Relaxed structures from a DFT study of these cases:
- cleavage on the (311) plane of TiC (Fm-3m)
- the (311) surface of TiC (Fm-3m); cut between atomic planes 0.65 Å apart, with C outermost on one side and Ti on the other

They can include metastable forms, forms that only their symmetry keeps from distorting, and reference structures, such as a clean host or a free molecule. Many lattices were held, and may come from another functional. Learned potentials proposed many of the starting structures, and made any amorphous part.

A slab (12 C and 12 Ti atoms), relaxed in r2SCAN with the first 6 atoms held:
24
Lattice="3.0599 0 0 1.53 5.0743 0 0 0 27.5" pbc="T T F"
C 0 0 12.121
Ti 1.53 1.384 12.774
C 3.06 2.768 13.426
Ti 1.53 4.152 14.079
C 1.53 0.461 14.731
Ti 3.06 1.845 15.383
Ti 3.06 2.866 6.411
C 1.53 4.115 6.849
Ti 1.53 0.43 7.642
C 3.06 1.832 8.142
Ti 1.53 3.206 8.925
C 3.06 4.614 9.487
Ti 3.06 0.912 10.198
C 1.53 2.307 10.808
Ti 3.06 3.684 11.496
C 1.53 3.227 16.039
Ti 3.06 4.617 16.698
C 3.06 0.921 17.345
Ti 1.53 2.306 17.963
C 3.06 3.69 18.655
Ti 1.53 5.061 19.339
C 1.53 1.381 19.95
Ti 3.06 2.719 20.529
C 1.53 3.877 21.139

A slab (12 C and 12 Ti atoms), relaxed in r2SCAN with the first 6 atoms held:
24
Lattice="3.0599 0 0 1.53 5.0743 0 0 0 28.8" pbc="T T F"
Ti 1.53 1.384 12.774
C 3.06 2.768 13.426
Ti 1.53 4.152 14.079
C 1.53 0.461 14.731
Ti 3.06 1.845 15.383
C 1.53 3.229 16.036
Ti 3.06 2.787 6.388
Ti 1.53 0.548 7.647
C 3.06 1.839 8.151
Ti 1.53 3.205 8.97
C 3.06 4.613 9.453
Ti 3.06 0.914 10.192
C 1.53 2.319 10.805
Ti 3.06 3.695 11.505
C 0 0 12.119
Ti 3.06 4.611 16.659
C 3.06 0.915 17.344
Ti 1.53 2.308 17.985
C 3.06 3.666 18.72
Ti 1.53 5.058 19.24
C 1.53 1.398 19.888
Ti 3.06 2.565 20.656
C 1.53 4.137 21.358
C 3.06 0.338 21.546

A slab (12 C and 12 Ti atoms), relaxed in r2SCAN with the first 6 atoms held:
24
Lattice="3.0599 0 0 1.53 5.0743 0 0 0 27.5" pbc="T T F"
C 3.059 0 12.121
Ti 1.529 1.384 12.774
C 3.059 2.768 13.426
Ti 1.529 4.152 14.079
C 1.529 0.461 14.731
Ti 3.059 1.845 15.383
Ti 3.059 2.875 6.419
C 1.529 4.122 6.854
Ti 1.529 0.435 7.651
C 3.059 1.837 8.143
Ti 1.529 3.208 8.934
C 3.059 4.618 9.489
Ti 3.059 0.911 10.207
C 1.529 2.308 10.81
Ti 3.059 3.683 11.503
C 1.529 3.224 16.06
Ti 3.059 4.633 16.67
C 3.059 0.943 17.377
Ti 1.529 2.341 17.911
C 3.059 3.678 18.643
Ti 3.059 0.001 19.232
C 1.529 1.306 20.458
Ti 3.059 3.005 20.565
C 1.529 0.021 20.889

A slab (12 C and 12 Ti atoms), relaxed in r2SCAN with the first 6 atoms held:
24
Lattice="3.0599 0 0 1.53 5.0743 0 0 0 28.8" pbc="T T F"
Ti 1.53 1.384 12.774
C 3.06 2.768 13.426
Ti 1.53 4.152 14.079
C 1.53 0.461 14.731
Ti 3.06 1.845 15.383
C 1.53 3.229 16.036
Ti 3.06 2.809 6.396
Ti 1.529 0.555 7.653
C 3.059 1.849 8.146
Ti 1.529 3.213 8.978
C 3.059 4.618 9.45
Ti 3.06 0.916 10.203
C 1.529 2.322 10.805
Ti 3.06 3.695 11.515
C 3.059 0.004 12.115
Ti 3.063 4.631 16.65
C 3.067 0.95 17.359
Ti 1.529 2.335 17.901
C 3.067 3.679 18.68
Ti 4.546 5.064 19.191
C 1.51 1.326 20.36
Ti 3.174 2.938 20.574
C 1.005 0.267 21.069
C 1.775 4.281 21.287

A slab (12 C and 12 Ti atoms, net moment 1.1 μB), relaxed in r2SCAN with the first 6 atoms held:
24
Lattice="3.0599 0 0 1.53 5.0743 0 0 0 27.5" pbc="T T F"
C 3.059 0 12.121
Ti 1.529 1.384 12.774
C 3.059 2.768 13.426
Ti 1.529 4.152 14.079
C 1.529 0.461 14.731
Ti 3.059 1.845 15.383
Ti 3.059 2.88 6.419
C 1.529 4.139 6.861
Ti 1.529 0.425 7.648
C 3.059 1.839 8.141
Ti 1.529 3.21 8.933
C 3.059 4.618 9.495
Ti 3.059 0.908 10.208
C 1.529 2.306 10.807
Ti 3.059 3.683 11.501
C 1.529 3.223 16.059
Ti 3.059 4.632 16.67
C 3.059 0.941 17.376
Ti 1.529 2.339 17.909
C 3.059 3.675 18.641
Ti 1.529 5.073 19.231
C 1.529 1.304 20.452
Ti 3.059 3.002 20.562
C 1.529 0.019 20.885

A slab (24 C and 24 Ti atoms, net moment 2.2 μB), relaxed in r2SCAN with the first 12 atoms held:
48
Lattice="1.53 5.0743 0 -6.1198 0 0 0 0 27.5" pbc="T T F"
C -3.061 0 12.121
C -0.001 0 12.121
Ti -4.591 1.384 12.774
Ti -1.531 1.384 12.774
C -3.061 2.768 13.426
C -0.001 2.768 13.426
Ti -4.591 4.152 14.079
Ti -1.531 4.152 14.079
C -4.591 0.461 14.731
C -1.531 0.461 14.731
Ti -3.061 1.845 15.383
Ti -0.001 1.845 15.383
Ti -3.059 2.879 6.418
Ti 0.001 2.879 6.418
C -4.589 4.139 6.859
C -1.529 4.139 6.859
Ti -4.59 0.424 7.648
Ti -1.53 0.424 7.648
C -3.06 1.838 8.139
C 0 1.838 8.139
Ti -4.59 3.21 8.932
Ti -1.53 3.21 8.932
C -3.06 4.618 9.494
C 0 4.618 9.494
Ti -3.06 0.907 10.208
Ti 0 0.907 10.208
C -4.59 2.306 10.806
C -1.531 2.306 10.806
Ti -3.06 3.683 11.501
Ti -0.001 3.683 11.501
C -4.59 3.224 16.059
C -1.53 3.224 16.059
Ti -3.061 4.632 16.67
Ti -0.001 4.632 16.67
C -3.061 0.942 17.376
C -0.001 0.942 17.376
Ti -4.59 2.34 17.909
Ti -1.53 2.34 17.909
C -3.061 3.677 18.642
C -0.001 3.677 18.642
Ti -1.53 5.074 19.229
Ti 1.53 5.074 19.229
C -4.591 1.302 20.456
C -1.531 1.302 20.456
Ti -3.062 3.002 20.564
Ti -0.002 3.002 20.564
C -4.591 0.018 20.888
C -1.531 0.018 20.888

A slab (24 C and 24 Ti atoms), relaxed in r2SCAN with the first 12 atoms held:
48
Lattice="1.53 5.0743 0 -6.1198 0 0 0 0 27.5" pbc="T T F"
C -3.06 0 12.121
C 0 0 12.121
Ti -4.59 1.384 12.774
Ti -1.53 1.384 12.774
C -3.06 2.768 13.426
C 0 2.768 13.426
Ti -4.59 4.152 14.079
Ti -1.53 4.152 14.079
C -4.59 0.461 14.731
C -1.53 0.461 14.731
Ti -3.06 1.845 15.383
Ti 0 1.845 15.383
Ti -3.057 2.878 6.419
Ti 0 2.877 6.42
C -4.588 4.124 6.852
C -1.529 4.124 6.854
Ti -1.53 0.435 7.65
Ti -4.589 0.435 7.652
C -3.06 1.837 8.143
C 0.001 1.838 8.142
Ti -4.59 3.209 8.935
Ti -1.529 3.21 8.935
C -3.06 4.618 9.489
C 0.001 4.619 9.49
Ti -3.059 0.914 10.207
Ti -0.001 0.911 10.208
C -4.589 2.309 10.81
C -1.53 2.309 10.812
Ti -3.06 3.684 11.503
Ti -0.001 3.684 11.502
C -4.593 3.222 16.061
C -1.525 3.231 16.051
Ti -3.045 4.639 16.67
Ti -0.015 4.62 16.661
C -3.077 0.933 17.366
C 0.008 0.915 17.396
Ti -1.538 2.309 17.941
Ti -4.59 2.364 17.882
C -3.084 3.676 18.672
C 0.044 3.686 18.739
Ti -0.014 0.044 19.239
Ti -1.445 5.033 19.245
C -1.546 1.439 19.958
Ti -3.035 2.726 20.447
C -4.681 1.197 20.636
Ti -0.166 2.729 20.576
C -4.079 0.08 21.151
C -1.719 4.114 21.283

A slab (24 C and 24 Ti atoms), relaxed in r2SCAN with the first 14 atoms held:
48
Lattice="1.53 5.0743 0 -6.1198 0 0 0 0 28.2" pbc="T T F"
Ti -4.59 1.384 12.12
Ti -1.531 1.384 12.12
C -3.06 2.768 12.773
C -0.001 2.768 12.773
Ti -4.59 4.152 13.425
Ti -1.531 4.152 13.425
C -4.59 0.461 14.077
C -1.531 0.461 14.077
Ti -3.06 1.845 14.73
Ti -0.001 1.845 14.73
C -4.59 3.229 15.382
C -1.531 3.229 15.382
Ti -3.06 4.613 16.035
Ti -0.001 4.613 16.035
C -3.069 3.3 6.691
Ti -4.603 0.297 7.038
Ti -1.49 0.617 6.997
C -3.079 1.964 7.143
C -0.011 1.757 7.49
Ti -4.629 3.178 8.242
Ti -1.506 3.219 8.287
C -0.012 4.619 8.725
C -3.044 4.638 8.906
Ti -3.073 0.903 9.601
Ti 0.009 0.9 9.557
C -4.591 2.301 10.133
C -1.531 2.31 10.134
Ti -3.069 3.677 10.827
Ti 0.006 3.675 10.854
C -3.054 0.012 11.444
C 1.519 5.069 11.45
C -3.067 0.91 16.711
C 0.009 0.927 16.705
Ti -4.597 2.322 17.3
Ti -1.522 2.32 17.327
C -3.06 3.686 18.021
C 0 3.696 18.022
Ti -3.048 0.02 18.554
Ti -0.01 0.022 18.597
C -1.547 1.359 19.249
C -4.579 1.378 19.43
Ti -3.085 2.777 19.868
Ti 0.038 2.818 19.913
C -4.58 4.239 20.665
C -1.512 4.032 21.012
Ti -1.518 0.625 21.117
Ti -4.631 0.305 21.157
C -1.522 2.697 21.463

A slab (24 C and 24 Ti atoms, net moment 2.8 μB), relaxed in r2SCAN with the first 12 atoms held:
48
Lattice="1.53 5.0743 0 -6.1198 0 0 0 0 27.5" pbc="T T F"
C -3.06 0 12.121
C 0 0 12.121
Ti -4.59 1.384 12.774
Ti -1.53 1.384 12.774
C -3.06 2.768 13.426
C 0 2.768 13.426
Ti -4.59 4.152 14.079
Ti -1.53 4.152 14.079
C -4.59 0.461 14.731
C -1.53 0.461 14.731
Ti -3.06 1.845 15.383
Ti 0 1.845 15.383
Ti -3.056 2.882 6.42
Ti 0.004 2.881 6.421
C -4.586 4.142 6.858
C -1.527 4.142 6.858
Ti -4.587 0.425 7.649
Ti -1.528 0.426 7.648
C -3.058 1.838 8.139
C 0.002 1.839 8.139
Ti -4.589 3.21 8.933
Ti -1.528 3.211 8.932
C -3.059 4.617 9.495
C 0.002 4.618 9.495
Ti -3.059 0.91 10.208
Ti 0 0.908 10.208
C -4.589 2.307 10.806
C -1.529 2.308 10.808
Ti -3.059 3.684 11.501
Ti -0.001 3.684 11.501
C -4.593 3.222 16.061
C -1.525 3.231 16.051
Ti -3.046 4.64 16.67
Ti -0.015 4.62 16.662
C -3.077 0.933 17.367
C 0.007 0.916 17.395
Ti -1.538 2.31 17.941
Ti -4.591 2.364 17.882
C -3.085 3.676 18.675
C 0.042 3.685 18.737
Ti -0.017 0.042 19.241
Ti -1.446 5.036 19.244
C -1.544 1.437 19.96
Ti -3.036 2.73 20.447
C -4.675 1.195 20.63
Ti -0.163 2.728 20.574
C -4.069 0.084 21.154
C -1.712 4.118 21.286
